Relaxed structures: LuPd on amorphous Al2O3

The learned potential PET-MAD made the oxide and the electrode by melting and quenching. DFT then relaxed the atoms toward forces of 0.1 eV/Å.

A periodic stack of oxide and electrode (Al58Lu28O87Pd27), relaxed in r2SCAN:
200
Lattice="10.5 0 0 0 10.5 0 0 0 28.2039" pbc="T T T"
O 8.59 2.348 0.106
O 0.566 6.586 0.191
O 8.586 8.273 0.256
Al 1.347 2.956 0.392
O 8.785 5.753 0.417
O 6.102 6.682 0.354
Al 8.166 10.097 0.385
O 4.086 10.128 0.538
O 3.07 2.442 0.636
Al 4.429 1.279 0.758
O 10.413 3.883 1.049
O 1.537 9.354 1.041
Al 4.825 5.68 1.062
Al 7.231 7.689 1.198
O 0.599 1.39 1.413
O 3.209 6.276 1.385
O 6.729 9.31 1.467
Al 10.202 5.57 1.598
O 8.316 0.575 1.935
Al 8.977 2.272 1.852
O 5.532 1.359 2.145
O 7.578 3.351 2.456
O 5.57 4.969 2.46
Al 6.679 0.07 2.684
O 0.845 6.197 2.832
O 7.229 6.975 2.826
Al 1.798 9.378 2.764
Al 7.435 5.077 3.033
Al 2.541 6.376 3.016
Al 0.677 1.141 3.193
Al 6.191 2.566 3.236
O 9.174 5.349 3.166
O 2.415 0.434 3.405
O 9.905 2.371 3.439
O 0.19 9.873 3.48
O 2.577 8.049 3.725
O 3.119 5.167 4.033
O 5.821 9.49 3.96
Al 4.838 4.953 4.106
Al 6.345 7.798 4.061
O 6.989 1.251 4.201
O 4.862 3.144 4.254
Al 10.357 5.979 4.324
O 5.075 6.682 4.648
O 6.84 4.726 4.695
O 1.045 1.728 5.149
Al 10.279 2.964 5.076
O 10.238 7.495 5.13
Al 10.448 9.192 5.09
Al 2.353 0.595 5.185
O 0.444 4.607 5.376
Al 7.932 0.985 5.648
Al 2.681 8.086 5.572
Al 5.249 10.128 5.566
O 4.019 0.95 5.735
O 6.943 7.884 5.739
O 1.642 9.541 5.776
O 9.048 10.027 5.844
Al 4.462 2.717 5.9
O 8.677 2.609 5.955
Al 7.351 3.944 6.179
O 4.31 8.686 6.159
Al 5.35 7.207 6.317
O 6.704 10.468 6.549
O 3.379 3.889 6.632
O 2.386 6.715 6.636
Al 1.834 4.891 6.742
Al 7.816 9.028 6.743
O 5.913 3.133 6.814
O 8.18 4.949 7.341
O 5.69 6.151 7.619
O 7.946 8.037 8.152
Al 7.409 6.261 8.326
Lu 4.728 4.276 8.493
Lu 9.168 3.686 8.894
Lu 2.122 7.152 8.928
Pd 1.354 4.335 9.146
Lu 1.534 0.834 9.86
Pd 6.787 2.841 10.126
Lu 8.42 8.386 10.277
Pd 3.381 2.814 10.468
Pd 7.499 5.625 10.625
Pd 0.562 8.679 10.695
Lu 5.257 0.558 10.769
Pd 3.174 5.493 11.005
Pd 3.188 9.251 11.012
Lu 5.231 7.271 11.09
Lu 10.346 5.745 11.172
Pd 0.332 2.708 11.357
Lu 8.398 1.315 11.877
Lu 5.462 3.871 12.291
Pd 6.994 9.4 12.439
Pd 8.453 3.947 12.479
Pd 3.328 1.306 12.742
Lu 1.996 7.377 12.965
Pd 9.576 8.414 13.052
Lu 0.935 0.081 13.169
Lu 2.029 3.95 13.288
Lu 7.428 6.57 13.538
Pd 4.483 6.26 13.664
Lu 4.638 9.348 13.757
Pd 5.932 1.401 13.851
Pd 10.266 5.464 13.981
Pd 10.073 2.286 14.147
Lu 8.048 10.273 14.995
Lu 7.574 3.293 15.092
Pd 2.161 5.961 15.534
Lu 3.278 1.464 15.64
Lu 10.263 7.695 15.641
Pd 0.761 0.014 15.962
Lu 4.574 4.644 16.04
Pd 8.215 5.756 16.116
Pd 5.377 10.117 16.345
Lu 0.088 4.049 16.454
Lu 2.909 8.65 16.587
Pd 9.118 1.613 16.844
Pd 5.88 2.213 16.914
Lu 6.294 7.654 17.059
Pd 8.611 9.207 17.472
Pd 2.458 3.237 17.647
Pd 6.461 4.998 18.129
Pd 0.717 8.426 18.125
Lu 0.725 1.077 18.481
Lu 2.119 5.886 18.534
Lu 9.114 6.481 18.756
Lu 7.909 2.869 19.029
Lu 4.638 2.946 19.287
Pd 10.429 3.803 19.346
Al 6.397 5.505 20.492
O 2.075 5.984 20.657
O 9.458 7.292 20.738
O 6.013 1.905 20.756
O 4.822 4.464 21.157
O 6.534 7.183 21.276
Al 0.546 6.692 21.402
O 7.372 4.308 21.514
O 7.672 9.684 21.63
Al 9.2 4.03 21.722
Al 3.33 5.297 21.717
Al 6.583 0.491 21.829
Al 8.177 8.025 21.751
Al 5.985 3.243 22.203
O 10.434 5.258 22.251
O 3.87 6.892 22.447
Al 5.324 8.011 22.354
O 5.08 9.872 22.418
O 1.113 7.69 22.757
O 7.038 1.808 23.024
O 2.524 4.353 22.993
O 4.413 2.188 23.153
O 9.305 3.467 23.43
O 8.781 7.587 23.409
Al 4.23 0.418 23.611
Al 0.701 4.588 23.726
O 5.781 4.192 23.809
Al 2.536 7.028 23.79
O 6.142 7.474 23.811
O 2.566 0.763 24.128
Al 2.844 2.813 24.079
Al 8.259 2.34 24.255
Al 10.39 7.565 24.271
Al 5.568 5.847 24.393
O 1.192 3.124 24.626
O 1.078 6.16 24.61
O 2.927 8.59 24.666
Al 5.438 2.529 24.789
Al 7.69 7.611 24.889
O 0.188 9.323 24.855
O 5.288 0.635 25.002
O 3.943 6.28 24.965
Al 1.842 9.945 25.086
O 9.459 1.337 25.154
O 7.751 9.399 25.325
O 7.045 2.501 25.554
O 3.879 3.073 25.557
O 6.761 6.178 25.71
Al 9.334 10.148 25.729
Al 0.064 2.62 25.865
O 9.305 7.283 25.859
Al 3.981 7.774 25.887
Al 6.236 10.078 26.071
O 9.736 4.039 26.338
O 5.295 8.691 26.378
O 1.942 10.091 26.845
O 0.904 1.919 27.214
Al 6.338 5.505 27.238
O 2.966 7.55 27.32
O 7.058 0.404 27.403
Al 6.998 2.277 27.377
Al 3.782 3.402 27.352
O 9.684 10.263 27.486
O 7.176 4.09 27.579
Al 9.547 7.063 27.587
O 5.227 2.254 27.697
O 2.174 4.377 27.663
O 4.674 4.94 27.666
Al 8.944 4.063 27.86
Al 2.208 6.095 28.029
Al 0.752 0.319 28.103
Al 2.864 9.188 28.064

A periodic stack of oxide and electrode (Al58Lu28O87Pd27), relaxed in r2SCAN:
200
Lattice="10.5 0 0 0 10.5 0 0 0 27.5377" pbc="T T T"
O 10.038 0.768 0.009
O 7.236 2.287 0.283
O 2.528 1.6 0.363
O 6.937 7.359 0.418
O 2.326 9.667 0.571
Al 2.284 7.774 0.663
Al 8.37 1.005 0.818
O 4.191 7.856 0.928
Al 0.45 9.79 0.883
O 5.192 3.429 1.089
Al 7.017 3.996 1.066
O 0.371 2.979 1.179
Al 1.5 4.458 1.241
O 2.364 6.147 1.44
O 0.673 8.108 1.614
Al 2.583 0.602 1.798
O 10.474 5.207 1.938
O 6.606 5.422 2.184
Al 7.276 7.033 2.164
O 0.962 0.272 2.432
O 8.759 0.551 2.427
O 8.053 3.575 2.439
Al 9.791 3.626 2.394
Al 4.19 3.163 2.521
Al 0.062 6.808 2.627
Al 4.553 8.098 2.649
O 2.663 4.043 2.657
O 3.783 1.435 2.921
O 8.842 7.139 3.016
O 6.281 8.263 2.96
Al 2.762 5.765 3.096
Al 10.118 0.859 3.465
O 4.194 6.607 3.615
O 3.805 9.36 3.645
O 10.15 2.624 3.804
Al 6.906 4.376 3.755
O 5.089 3.858 3.899
O 1.333 6.426 3.89
Al 4.414 0.618 4.432
O 6.198 0.173 4.497
Al 6.502 8.971 4.602
O 9.333 5.112 4.746
O 6.863 5.947 4.75
Al 8.585 6.698 4.834
O 7.546 3.095 4.939
O 10.064 0.134 5.097
Al 9.298 3.453 5.163
Al 5.192 6.384 5.154
O 7.981 8.432 5.272
Al 3.529 8.801 5.433
Al 6.826 1.582 5.508
O 5.216 8.134 5.544
O 5.09 1.971 5.604
Al 4.301 3.537 5.61
Al 1.153 6.603 5.653
O 10.129 7.474 5.659
O 3.393 0.016 5.82
Al 9.502 9.116 5.87
O 2.595 7.511 6.08
O 4.41 5.199 6.177
O 2.787 2.875 6.257
O 10.2 2.781 6.481
O 7.943 1.038 6.727
O 1.176 5.213 6.737
Al 10.004 1.004 6.858
Al 3.143 1.227 7.197
Al 1.297 3.348 7.245
O 9.748 9.792 7.447
O 1.278 1.241 7.565
Lu 3.181 5.911 8.023
Lu 10.196 5.643 8.537
Lu 7.113 0.861 8.745
Pd 8.766 3.189 8.936
Pd 4.501 1.607 9.344
Pd 5.983 7.004 9.399
Pd 1.712 7.814 9.354
Lu 9.77 9.041 9.421
Lu 1.505 1.369 9.763
Pd 1.651 4.156 9.777
Lu 6.242 4.159 9.785
Lu 4.21 9.239 10.108
Pd 8.585 6.742 10.514
Pd 7.062 9.288 10.704
Pd 9.245 0.878 10.825
Pd 3.748 6.322 10.826
Lu 9.429 3.754 11.404
Pd 1.3 9.559 11.52
Lu 1.135 6.609 11.695
Pd 3.428 0.827 11.815
Lu 6.263 1.281 12.127
Lu 3.6 3.753 12.065
Lu 6.055 6.66 12.258
Pd 6.916 4.015 12.648
Lu 9.092 8.885 12.644
Pd 9.065 5.969 13.179
Lu 0.849 1.388 13.267
Pd 0.946 4.269 13.345
Pd 6.386 9.259 13.537
Lu 3.437 8.944 13.652
Pd 3.529 5.86 13.97
Pd 3.804 1.737 14.253
Pd 0.716 9.441 14.317
Lu 5.661 3.777 15.031
Lu 0.743 6.734 15.177
Lu 7.682 7.114 15.234
Lu 9.205 3.973 15.29
Lu 8.041 0.328 15.469
Lu 2.381 3.691 15.647
Pd 5.804 8.982 16.215
Pd 2.444 8.773 16.42
Lu 4.385 6.642 16.5
Pd 9.791 8.748 16.541
Lu 4.138 0.597 16.693
Lu 0.789 0.794 16.782
Pd 6.848 5.253 17.202
Pd 9.475 6.083 17.384
Pd 6.636 0.789 17.711
Pd 8.296 2.949 18.02
Pd 2.653 2.456 18.111
Pd 9.234 0.287 18.317
Lu 7.65 8.33 18.312
Lu 0.211 4.036 18.726
Lu 1.032 8.323 18.694
Lu 5.533 3.274 18.804
Al 3.293 0.372 19.917
O 2.005 9.561 20.244
O 4.82 1.676 20.341
O 7.868 8.275 20.448
O 7.587 0.584 20.576
Al 8.927 2.053 20.621
O 10.379 3.314 20.716
O 4.92 4.129 20.785
O 10.069 0.671 21.024
O 4.73 9.788 21.012
O 2.42 1.573 21.143
Al 8.759 9.79 21.066
Al 5.947 0.606 21.174
Al 3.845 2.775 21.381
Al 7.494 6.949 21.508
O 5.642 6.971 21.52
Al 0.874 10.09 21.468
Al 1.238 2.811 21.657
O 10.225 8.726 21.721
O 2.505 4.06 21.895
O 7.404 5.149 21.854
Al 5.608 5.235 21.886
Al 4.756 8.415 22.083
O 8.47 2.431 22.517
O 6.184 1.176 22.809
O 8.34 9.923 22.826
Al 8.319 4.118 23.011
O 8.128 7.317 23.094
O 4.14 2.691 23.189
O 3.346 8.374 23.188
O 1.284 10.311 23.221
O 0.857 2.552 23.387
Al 3.367 4.248 23.426
Al 9.412 8.553 23.361
Al 7.881 0.967 23.581
O 4.904 5.174 23.554
O 5.727 8.764 23.556
O 9.734 4.736 23.898
Al 1.883 8.852 24.018
Al 5.263 1.754 24.247
Al 0.617 1.063 24.284
O 0.392 7.963 24.299
Al 7.055 7.966 24.368
Al 0.648 3.917 24.472
O 7.425 4.189 24.582
Al 4.331 9.238 24.63
O 2.222 4.777 24.656
O 9.466 0.69 24.76
O 4.185 0.498 24.867
O 6.786 0.959 25.114
Al 5.8 4.883 25.16
O 8.428 8.726 25.158
O 6.666 6.577 25.443
O 2.734 9.221 25.523
O 1.569 1.276 25.727
O 5.218 3.176 25.653
Al 8.902 4.444 25.664
O 10.315 3.359 25.96
Al 0.211 7.46 25.998
O 5.445 8.812 26.06
O 9.486 6.205 26.175
Al 9.159 10.083 26.168
Al 2.738 5.414 26.299
O 4.477 5.863 26.344
Al 6.229 10.39 26.422
Al 3.029 0.405 26.452
O 1.796 6.922 26.618
Al 7.873 6.517 26.757
O 10.365 8.941 26.872
O 7.708 4.776 27.132
Al 5.271 7.35 27.093
Al 0.924 2.292 27.155
Al 5.497 2.372 27.232
O 2.076 4.092 27.184
O 4.901 0.719 27.271
O 7.737 10.202 27.304

A periodic stack of oxide and electrode (Al58Lu28O87Pd27), relaxed in r2SCAN:
200
Lattice="10.5 0 0 0 10.5 0 0 0 27.9383" pbc="T T T"
O 2.617 6.576 0.11
O 1.924 9.24 0.055
O 8.372 8.237 0.33
O 6.131 0.248 0.46
O 0.709 1.181 0.507
Al 6.608 8.954 0.616
O 8.325 2.278 0.663
O 5.686 7.442 0.737
Al 6.498 5.916 0.856
Al 9.439 7.029 1.028
Al 2.336 1.27 1.302
Al 9.869 1.924 1.448
O 5.004 5.021 1.606
Al 3.529 6.151 1.583
Al 1.866 8.705 1.718
Al 7.137 1.038 1.763
O 8.014 6.173 1.899
O 0.44 7.582 1.988
O 3.079 2.631 2.168
O 6.051 2.272 2.375
O 6.929 9.546 2.37
O 8.882 0.842 2.49
Al 4.754 3.369 2.506
O 2.233 5.223 2.51
O 3.217 7.743 2.514
O 2.018 10.367 2.458
O 0.217 3.006 2.586
Al 1.044 6.322 3.231
Al 2.204 3.511 3.47
O 9.99 5.58 3.49
Al 8.275 5.958 3.626
Al 9.948 3.782 4.038
O 4.037 4.001 4.045
Al 6.829 9.009 4.014
Al 1.735 0.173 4.203
Al 9.152 0.663 4.177
Al 3.49 7.908 4.327
O 8.06 4.395 4.469
O 7.641 7.368 4.516
O 2.329 1.785 4.61
O 1.793 7.11 4.627
O 5.244 8.615 4.689
O 0.052 10.194 4.703
O 7.596 0.042 4.846
O 1.11 4.148 4.784
O 9.639 2.201 4.903
O 2.797 9.486 4.961
O 4.197 6.558 5.523
O 5.212 1.837 5.62
Al 4.362 4.774 5.59
O 9.869 7.69 5.801
Al 3.534 1.97 5.935
Al 6.695 1.132 6.072
Al 7.46 4.215 6.192
Al 0.995 7.225 6.213
Al 8.263 7.176 6.306
Al 5.203 7.85 6.342
Al 10.028 9.444 6.41
Al 1.435 4.216 6.525
O 3.179 3.725 6.569
O 5.776 4.564 6.615
Al 9.592 2.132 6.693
O 7.809 2.491 6.655
Al 2.761 9.619 6.749
O 8.478 5.502 6.884
O 1.203 8.848 7.017
O 6.765 7.737 7.131
O 3.145 0.763 7.17
O 1.128 5.809 7.182
O 10.097 0.57 7.276
O 0.075 3.418 7.298
O 4.128 8.75 7.371
O 6.495 10.498 7.37
Al 7.636 9.252 8.019
Lu 4.756 0.065 8.681
Lu 9.902 5.121 8.662
Lu 4.894 4.185 8.823
Lu 0.139 10.334 9.315
Pd 9.317 7.888 9.719
Pd 2.176 4.72 10.117
Pd 7.376 4.491 10.177
Lu 6.599 7.102 10.234
Pd 7.171 9.854 10.391
Lu 8.101 1.94 10.596
Pd 5.311 2.037 10.579
Pd 2.61 9.966 10.609
Lu 1.59 7.376 10.736
Pd 4.253 6.143 11.02
Lu 2.622 2.163 11.123
Pd 10.415 3.565 11.089
Pd 10.448 0.961 11.763
Lu 4.99 9.512 12.162
Lu 9.035 5.618 12.272
Lu 9.022 9.039 12.318
Lu 5.788 4.333 12.595
Pd 6.589 1.446 12.93
Lu 1.966 4.86 12.956
Pd 6.752 7.407 13.217
Pd 3.489 7.354 13.335
Lu 1.734 9.899 13.296
Pd 0.524 7.316 13.383
Pd 1.526 2.149 13.887
Lu 9.156 2.408 13.934
Lu 4.228 1.866 14.696
Pd 4.04 4.888 14.88
Pd 7.399 4.88 14.906
Pd 10.241 4.948 14.868
Lu 7.019 10.038 14.878
Pd 4.069 9.571 15.009
Pd 9.949 10.189 14.965
Lu 8.894 7.333 15.538
Lu 5.431 7.134 15.746
Lu 1.953 7.272 15.734
Pd 7.006 2.145 15.768
Lu 1.799 3.731 16.353
Lu 1.916 0.188 16.685
Lu 5.364 3.935 17.164
Pd 10.497 8.792 17.434
Lu 8.798 3.929 17.451
Lu 8.86 0.705 17.558
Pd 0.271 5.975 17.58
Pd 7.255 6.156 17.601
Pd 3.741 8.613 17.632
Lu 5.391 0.357 17.671
Pd 3.39 5.84 17.675
Pd 3.352 2.148 17.988
Pd 7.378 8.929 18.163
O 8.529 2.361 19.002
Lu 1.833 7.685 19.319
Lu 5.492 7.133 19.393
Al 3.064 2.128 20.431
Al 8.096 9.802 20.392
Al 8.017 2.447 20.695
O 2.109 9.276 20.958
O 9.877 9.511 21.033
O 3.062 6.76 21.072
O 7.303 0.791 21.177
O 6.762 3.7 21.247
O 4.668 1.492 21.252
O 1.374 1.699 21.312
O 3.574 3.761 21.312
O 6.233 6.471 21.384
Al 0.884 10.421 21.469
O 5.029 8.992 21.568
O 9.3 3.086 21.668
Al 5.171 3.112 21.816
Al 3.34 8.376 21.798
Al 5.702 0.222 21.91
Al 2.831 5.231 21.966
Al 7.408 5.254 22.02
O 9.016 6.196 21.999
Al 9.369 8.02 21.983
O 7.762 8.726 21.976
Al 0.433 3.052 22.118
O 1.075 4.794 22.256
Al 6.259 7.934 22.347
Al 10.369 5.827 23.149
O 0.154 7.616 23.193
O 0.79 10.253 23.259
O 2.932 8.081 23.472
O 3.084 1.095 23.598
O 5.287 2.979 23.563
O 3.606 5.398 23.555
O 5.663 0.094 23.66
O 7.109 5.276 23.727
O 0.532 2.636 23.879
Al 1.338 8.705 23.994
Al 1.497 1.126 24.149
O 5.926 7.871 24.062
Al 4.564 1.462 24.388
Al 4.593 4.259 24.601
Al 3.719 6.864 24.716
O 10.176 5.221 24.787
Al 6.63 6.446 24.901
Al 5.46 9.404 25.232
Al 0.062 3.55 25.339
O 3.725 2.992 25.46
O 5.088 5.738 25.476
O 2.125 6.661 25.647
O 1.553 9.211 25.626
O 8.173 6.975 25.702
O 4.137 8.276 25.836
O 4.766 0.456 25.864
O 1.321 1.324 25.922
O 9.052 3.616 26.253
Al 8.953 5.48 26.337
Al 8.403 8.643 26.526
O 6.733 9.113 26.457
O 9.656 9.806 26.477
Al 2.507 2.501 26.572
O 1.389 3.946 26.593
Al 2.604 8.164 26.69
O 6.108 2.674 26.924
Al 0.754 10.335 26.88
Al 1.445 5.711 26.986
Al 5.183 1.286 27.331
Al 7.647 3.266 27.328
O 7.465 5.08 27.507
O 10.216 6.108 27.542
O 3.398 1.585 27.829

A periodic stack of oxide and electrode (Al58Lu28O87Pd27), relaxed in r2SCAN:
200
Lattice="10.5 0 0 0 10.5 0 0 0 27.5081" pbc="T T T"
O 8.127 2.538 0.084
O 8.497 10.35 0.141
Al 8.023 6.326 0.202
Al 5.232 4.659 0.699
O 3.427 5.028 0.828
O 4.792 0.301 0.868
O 5.468 2.838 1.115
Al 2.413 7.167 1.14
O 7.259 7.797 1.137
O 4.008 8.11 1.054
Al 1.141 1.699 1.167
O 0.967 5.962 1.18
Al 3.155 9.784 1.181
O 1.588 3.362 1.29
Al 7.152 2.679 1.603
Al 5.586 7.631 1.742
Al 8.8 0.228 1.793
O 8.733 5.991 1.883
O 1.701 8.787 1.949
O 2.469 0.808 2.013
O 5.68 5.85 2.07
O 7.277 0.988 2.258
O 10.259 1.202 2.278
Al 2.318 4.688 2.318
Al 5.671 0.27 2.401
O 9.19 9.24 2.543
Al 10.345 5.777 2.552
Al 8.435 7.619 2.634
O 2.812 6.433 2.922
O 5.642 9.075 2.858
O 7.295 3.583 3.082
O 3.414 3.557 3.247
Al 0.364 8.846 3.163
Al 3.131 1.81 3.333
O 0.784 4.615 3.488
O 10.19 7.268 3.453
Al 6.787 5.366 3.559
O 4.718 1.053 3.681
O 7.18 7.23 3.825
Al 0.121 1.212 4.027
O 1.754 1.708 4.455
Al 6.197 8.527 4.473
O 8.29 5.059 4.633
Al 3.259 6.808 4.575
O 0.225 9.988 4.601
O 9.091 1.816 4.658
O 5.533 4.982 4.729
Al 4.113 4.091 4.809
Al 7.962 3.288 4.854
O 4.665 7.865 5.101
O 6.968 9.915 5.138
Al 1.104 4.717 5.212
O 2.824 5.225 5.325
Al 5.144 1.241 5.45
Al 8.009 0.699 5.626
O 6.764 2.013 5.621
O 3.915 2.563 5.688
O 2.263 7.852 5.678
O 0.089 5.937 5.975
Al 2.25 1.996 6.301
O 0.941 3.298 6.271
Al 8.719 5.713 6.253
Al 3.712 8.835 6.286
O 4.318 10.469 6.308
Al 0.219 10.018 6.451
O 8.674 3.797 6.671
O 9.159 0.322 6.928
O 1.662 0.412 6.894
Al 1.122 7.076 6.937
O 0.24 8.552 7.377
Al 10.214 3.564 7.585
O 3.615 8.551 7.995
Lu 3.129 0.106 8.691
Lu 7.51 4.36 8.794
Pd 0.891 5.663 8.973
Lu 8.869 0.844 9.063
Lu 3.643 6.96 9.364
Lu 2.228 3.268 9.526
Lu 0.237 8.428 9.553
Pd 9.832 3.325 9.892
Pd 4.94 2.085 10.206
Pd 8.928 6.321 10.218
Pd 6.611 8.034 10.439
Pd 0.828 0.706 10.478
Pd 6.035 5.497 10.761
Pd 2.636 8.924 11.182
Pd 8.85 9.604 11.214
Pd 3.604 4.567 11.546
Lu 6.045 10.3 11.658
Lu 1.143 6.079 11.752
Pd 1.022 3.419 12.072
Lu 3.006 1.369 12.185
Pd 8.566 4.396 12.156
Lu 9.308 1.624 12.491
Lu 5.938 3.379 12.553
Lu 4.494 7.196 12.574
Lu 8.114 7.184 12.72
Lu 0.835 9.383 13.303
Pd 4.022 9.713 13.726
Pd 8.478 9.794 14.042
Pd 1.018 1.976 14.334
Lu 2.803 4.362 14.305
Pd 1.045 6.787 14.428
Pd 7.767 2.732 14.576
Lu 9.964 4.48 14.572
Pd 6.205 8.037 14.732
Pd 4.972 2.978 15.317
Lu 6.25 0.401 15.363
Lu 6.63 5.417 15.589
Lu 2.922 0.823 15.787
Lu 3.278 7.688 15.85
Lu 9.715 0.966 16.125
Lu 9.447 7.875 16.069
Pd 1.357 3.434 16.757
Pd 7.076 3.063 17.184
Pd 1.063 6.259 17.323
Pd 6.859 9.125 17.397
Pd 1.552 9.377 17.417
Lu 4.004 4.323 17.631
Pd 5.286 6.856 17.579
Pd 4.714 1.674 18.033
Lu 9.511 4.239 18.018
Pd 9.412 9.606 18.159
Lu 4.241 9.605 18.626
Lu 1.673 1.495 18.719
Lu 7.447 1.06 18.881
Lu 7.761 6.979 19.198
Al 0.413 7.683 19.323
O 8.859 5.161 19.789
O 9.464 7.804 20.432
O 3.327 10.446 20.443
O 0.645 0.635 20.469
O 1.727 8.044 20.601
O 8.273 1.619 20.844
Al 1.734 9.808 20.85
Al 4.171 1.5 21
O 6.943 7.42 21.123
O 0.131 3.28 21.196
Al 9.99 1.635 21.305
O 5.53 2.708 21.444
Al 9.564 4.817 21.36
O 0.728 5.683 21.621
O 3 2.786 21.681
Al 2.431 6.879 21.832
Al 7.215 2.548 21.918
Al 1.667 4.059 21.918
O 3.151 5.224 21.905
Al 8.508 7.835 21.938
O 4.1 7.908 22.115
Al 4.458 3.991 22.235
Al 5.648 7.025 22.246
O 8.15 3.992 22.269
O 5.753 5.257 22.427
O 1.936 9.977 22.607
O 4.497 0.517 22.775
O 9.061 6.221 22.78
O 8.411 9.27 22.826
O 9.938 0.984 22.992
Al 3.632 9.458 22.972
Al 7.432 5.312 23.307
O 7.021 1.486 23.378
O 1.755 7.274 23.419
Al 0.362 6.085 23.501
Al 8.353 0.283 23.575
O 0.841 4.277 23.607
O 6.731 7.098 23.69
Al 0.882 0.275 23.75
O 4.783 3.32 23.946
Al 5.289 1.583 23.962
O 1.459 1.659 24.739
O 3.564 8.962 24.652
O 7.189 4.446 24.906
Al 0.632 3.245 25.009
O 0.983 9.695 25.148
Al 5.364 4.477 25.236
O 0.231 6.711 25.157
Al 1.676 7.975 25.153
O 8.43 0.112 25.325
Al 6.32 7.316 25.378
O 9.484 2.831 25.558
O 5.095 6.139 25.645
O 4.971 0.99 25.656
O 6.004 9.006 26.004
Al 4.411 9.762 25.959
Al 1.733 0.595 26.207
O 1.402 4.326 26.223
O 7.913 7.498 26.244
Al 8.269 4.002 26.399
Al 7.764 9.291 26.439
Al 9.104 1.304 26.585
O 4.537 3.664 26.59
Al 0.585 5.908 26.735
O 1.92 7.251 26.834
O 9.36 5.317 26.941
O 2.9 9.949 26.932
O 2.789 1.951 27.104
O 0.333 1.082 27.214
Al 4.609 1.853 27.278
Al 2.664 3.75 27.29
O 6.904 4.911 27.471
